Relaxed structures from a DFT study of the asymmetric 21.8° grain boundary (1 -5 3)/(1 -17 5) (Σ21) in fcc Cu

They can include metastable forms and reference structures, such as a clean host or a free molecule. Learned potentials proposed many of the starting structures, and made any amorphous part.

A form of the boundary (Cu144), relaxed in r2SCAN:
144
Lattice="6.6894 0 -0.0029 3.3447 8.4804 -0.0009 -1.8126 -3.5517 29.329" pbc="T T T"
Cu 0 0 0
Cu 3.335 2.839 0.057
Cu 2.389 0.578 0.632
Cu 5.731 3.392 0.558
Cu 9.082 6.205 0.622
Cu 4.776 1.127 1.172
Cu 8.119 3.965 1.217
Cu 4.778 6.78 1.234
Cu 7.174 1.718 1.796
Cu 7.173 7.321 1.763
Cu 3.799 4.521 1.892
Cu 6.202 5.066 2.353
Cu 9.564 7.908 2.412
Cu 2.853 2.297 2.507
Cu 1.911 0.012 3.018
Cu 5.244 2.813 2.951
Cu 8.595 5.643 3.079
Cu 4.275 0.53 3.521
Cu 7.674 3.434 3.665
Cu 4.253 6.185 3.68
Cu 6.632 6.716 4.131
Cu 6.725 1.166 4.181
Cu 3.268 4.047 4.586
Cu 5.709 4.436 4.706
Cu 9.023 7.406 4.827
Cu 2.343 1.761 4.968
Cu 1.372 -0.58 5.346
Cu 4.786 2.121 5.259
Cu 7.992 5.285 5.624
Cu 3.635 -0.094 5.817
Cu 7.191 2.946 6.098
Cu 5.739 6.068 6.456
Cu 6.496 0.573 6.611
Cu 4.984 3.745 6.944
Cu 3.256 6.418 6.886
Cu 2.616 3.992 7.259
Cu 4.431 1.311 7.491
Cu 2.028 1.624 7.615
Cu 7.638 7.115 7.655
Cu 7.042 4.696 7.997
Cu 1.727 -0.728 8.092
Cu 6.461 2.3 8.446
Cu 4.615 5.342 8.666
Cu 6.045 -0.204 8.864
Cu 4.036 2.936 9.123
Cu 2.266 5.784 9.208
Cu 3.573 0.371 9.471
Cu 1.705 3.374 9.608
Cu 6.535 6.421 9.807
Cu 1.24 0.957 10.001
Cu 6.027 3.988 10.243
Cu 4.145 7.004 10.437
Cu 5.52 1.521 10.632
Cu 3.634 4.563 10.892
Cu 5.077 -0.95 11.034
Cu 3.133 2.089 11.27
Cu 7.942 5.093 11.435
Cu 2.68 -0.364 11.659
Cu 7.446 2.649 11.839
Cu 5.559 5.677 12.047
Cu 0.288 0.21 12.24
Cu 5.064 3.217 12.453
Cu 3.158 6.246 12.662
Cu 4.588 0.764 12.851
Cu 2.667 3.784 13.068
Cu 7.459 6.795 13.256
Cu 2.192 1.333 13.466
Cu 6.974 4.348 13.653
Cu 1.719 -1.113 13.862
Cu 6.497 1.901 14.056
Cu 4.584 4.918 14.259
Cu 6.018 -0.547 14.461
Cu 4.105 2.465 14.664
Cu 2.191 5.477 14.867
Cu 3.626 0.013 15.07
Cu 1.712 3.03 15.272
Cu 6.49 6.043 15.466
Cu 1.235 0.582 15.675
Cu 6.017 3.598 15.863
Cu 0.75 -1.864 16.072
Cu 5.542 1.147 16.261
Cu 3.621 4.167 16.477
Cu 5.051 -1.315 16.667
Cu 3.145 1.713 16.876
Cu 7.921 4.72 17.089
Cu 2.65 -0.747 17.281
Cu 0.763 2.282 17.489
Cu 5.529 5.294 17.669
Cu 0.267 -0.162 17.894
Cu 5.076 2.841 18.059
Cu 3.132 5.88 18.294
Cu 4.575 0.368 18.437
Cu 2.689 3.409 18.696
Cu 4.064 -2.074 18.892
Cu 2.182 0.943 19.086
Cu 6.969 3.974 19.328
Cu 1.675 -1.491 19.521
Cu 6.504 1.556 19.721
Cu 4.636 4.56 19.857
Cu 5.943 -0.853 20.12
Cu 4.174 1.994 20.206
Cu 2.164 5.134 20.465
Cu 3.594 -0.412 20.662
Cu 1.748 2.631 20.883
Cu 6.482 5.658 21.236
Cu 1.167 0.234 21.332
Cu 0.571 -2.184 21.673
Cu 6.181 3.307 21.713
Cu 3.778 3.619 21.838
Cu 5.594 0.939 22.07
Cu 4.953 -1.488 22.443
Cu 3.225 1.186 22.385
Cu 1.713 4.358 22.718
Cu 2.47 -1.138 22.872
Cu 1.018 1.984 23.231
Cu 4.574 5.025 23.511
Cu 0.217 -0.354 23.705
Cu 6.837 5.51 23.982
Cu 3.423 2.81 24.069
Cu 5.866 3.17 24.36
Cu -0.814 -2.475 24.501
Cu 2.5 0.495 24.622
Cu 4.942 0.884 24.743
Cu 1.484 3.765 25.147
Cu 1.577 -1.785 25.197
Cu 3.956 -1.255 25.649
Cu 0.535 1.497 25.663
Cu 3.934 4.401 25.808
Cu -0.386 -0.713 26.25
Cu 6.298 4.918 26.311
Cu 2.965 2.117 26.377
Cu 5.356 2.634 26.822
Cu -1.354 -2.978 26.917
Cu 2.007 -0.135 26.975
Cu 4.41 0.409 27.437
Cu 1.035 3.213 27.533
Cu 1.036 -2.39 27.566
Cu 3.432 -1.849 28.095
Cu 0.09 0.966 28.111
Cu 3.433 3.804 28.156
Cu -0.873 -1.275 28.706
Cu 5.82 4.352 28.697
Cu 2.478 1.538 28.77
Cu 4.874 2.091 29.272
